Relaxed point defects in Se3Ca4Sb2Al2 (P63/mmc)

Each is one defect in a periodic cell, named by the atoms that it adds and removes. Nearby atoms may have rearranged, and its site needn't be the most stable one. Unless it was free, the lattice is the bulk crystal's, which may come from another functional.

One Se vacancy (Al28Ca56Sb28Se41), relaxed in r2SCAN:
153
Lattice="-10.6131 -3.6765 0 8.4904 -7.3529 0 0 0 38.3531" pbc="T T T"
Se -4.238 -7.358 0.015
Se 0 -7.358 0.017
Se 4.237 -7.357 0.015
Se -10.609 -3.674 0.017
Se -6.372 -3.674 0.017
Se -2.123 -3.676 0.008
Se 2.123 -3.667 0.015
Ca -2.114 -8.584 1.714
Ca 2.113 -8.583 1.714
Ca -8.49 -4.892 1.714
Ca -4.245 -4.902 1.705
Ca 0 -4.901 1.705
Ca 4.245 -4.902 1.705
Ca -2.123 -1.226 1.705
Se -6.37 -6.125 3.401
Se -2.12 -6.131 3.401
Se 2.122 -6.13 3.401
Se 6.371 -6.127 3.401
Se -4.249 -2.451 3.401
Se 0.002 -2.447 3.401
Ca -2.106 -11.019 5.07
Ca -4.244 -7.354 5.085
Ca 0.001 -7.373 5.07
Ca 4.243 -7.353 5.085
Ca -6.385 -3.668 5.07
Ca -2.123 -3.676 5.084
Ca 2.123 -3.675 5.085
Sb -2.119 -8.579 7.161
Sb 2.121 -8.581 7.161
Sb -8.492 -4.899 7.161
Sb -4.252 -4.897 7.153
Sb 0 -4.91 7.153
Sb 4.245 -4.902 7.165
Sb -2.115 -1.222 7.153
Al 0 -9.804 8.297
Al -6.37 -6.125 8.291
Al -2.129 -6.125 8.286
Al 2.121 -6.131 8.291
Al 6.371 -6.127 8.291
Al 0.001 -2.458 8.286
Al -4.24 -2.446 8.286
Al 0 -9.804 10.868
Al -6.368 -6.126 10.865
Al -2.124 -6.127 10.86
Al 2.121 -6.128 10.865
Al 6.369 -6.128 10.865
Al 0.001 -2.452 10.86
Al -4.244 -2.45 10.86
Sb -2.123 -8.577 11.997
Sb 2.124 -8.579 11.997
Sb -8.492 -4.903 11.997
Sb -4.245 -4.9 11.994
Sb -0.002 -4.903 11.994
Sb 4.245 -4.902 11.994
Sb -2.121 -1.226 11.994
Ca -4.246 -7.352 14.079
Ca 0 -7.353 14.08
Ca 4.246 -7.353 14.079
Ca -6.368 -3.676 14.08
Ca -2.123 -3.676 14.08
Ca 2.122 -3.677 14.079
Ca 0 0 14.08
Se 0 -9.804 15.771
Se -6.368 -6.127 15.77
Se -2.123 -6.127 15.77
Se 2.123 -6.128 15.77
Se 6.368 -6.127 15.77
Se -4.245 -2.451 15.77
Se 0 -2.451 15.77
Ca -2.123 -8.578 17.471
Ca 2.123 -8.579 17.471
Ca -8.491 -4.902 17.471
Ca -4.245 -4.902 17.471
Ca 0 -4.902 17.471
Ca 4.245 -4.902 17.471
Ca -2.122 -1.225 17.471
Se -4.245 -7.353 19.173
Se 0 -7.353 19.173
Se 4.245 -7.353 19.173
Se -6.368 -3.677 19.173
Se -2.123 -3.676 19.173
Se 2.123 -3.677 19.173
Se 0 0 19.173
Ca 0 -9.804 20.873
Ca -6.368 -6.127 20.872
Ca -2.123 -6.127 20.872
Ca 2.123 -6.128 20.872
Ca 6.368 -6.127 20.872
Ca -4.245 -2.451 20.872
Ca 0 -2.451 20.872
Se -2.123 -8.578 22.576
Se 2.123 -8.578 22.576
Se -8.491 -4.902 22.576
Se -4.245 -4.902 22.576
Se 0 -4.902 22.576
Se 4.245 -4.902 22.576
Se -2.123 -1.225 22.576
Ca -4.245 -7.353 24.265
Ca 0 -7.353 24.265
Ca 4.245 -7.353 24.265
Ca -6.368 -3.677 24.265
Ca -2.123 -3.676 24.265
Ca 2.123 -3.676 24.265
Ca 0 0 24.265
Sb 0 -9.804 26.352
Sb -6.368 -6.128 26.352
Sb -2.123 -6.127 26.352
Sb 2.123 -6.127 26.352
Sb 6.368 -6.127 26.352
Sb -4.245 -2.451 26.352
Sb 0 -2.451 26.352
Al -2.123 -8.578 27.485
Al 2.123 -8.578 27.485
Al -8.49 -4.902 27.485
Al -4.245 -4.902 27.484
Al 0 -4.902 27.484
Al 4.245 -4.902 27.485
Al -2.123 -1.226 27.484
Al -2.123 -8.579 30.059
Al 2.123 -8.578 30.059
Al -8.49 -4.902 30.059
Al -4.245 -4.902 30.059
Al 0 -4.902 30.059
Al 4.245 -4.902 30.059
Al -2.122 -1.226 30.059
Sb 0 -9.804 31.192
Sb -6.368 -6.127 31.192
Sb -2.123 -6.127 31.192
Sb 2.122 -6.127 31.192
Sb 6.368 -6.128 31.192
Sb -4.245 -2.451 31.192
Sb 0 -2.451 31.192
Ca -4.245 -7.354 33.276
Ca 0 -7.353 33.276
Ca 4.245 -7.353 33.276
Ca -6.368 -3.676 33.276
Ca -2.123 -3.676 33.276
Ca 2.123 -3.676 33.276
Ca 0 0 33.276
Se -2.123 -8.58 34.966
Se 2.122 -8.577 34.966
Se -8.489 -4.902 34.966
Se -4.246 -4.902 34.966
Se 0 -4.902 34.966
Se 4.245 -4.902 34.967
Se -2.122 -1.225 34.966
Ca 0 -9.804 36.666
Ca -6.366 -6.128 36.667
Ca -2.122 -6.129 36.665
Ca 2.122 -6.126 36.667
Ca 6.367 -6.129 36.667
Ca -4.246 -2.451 36.665
Ca 0.001 -2.45 36.665
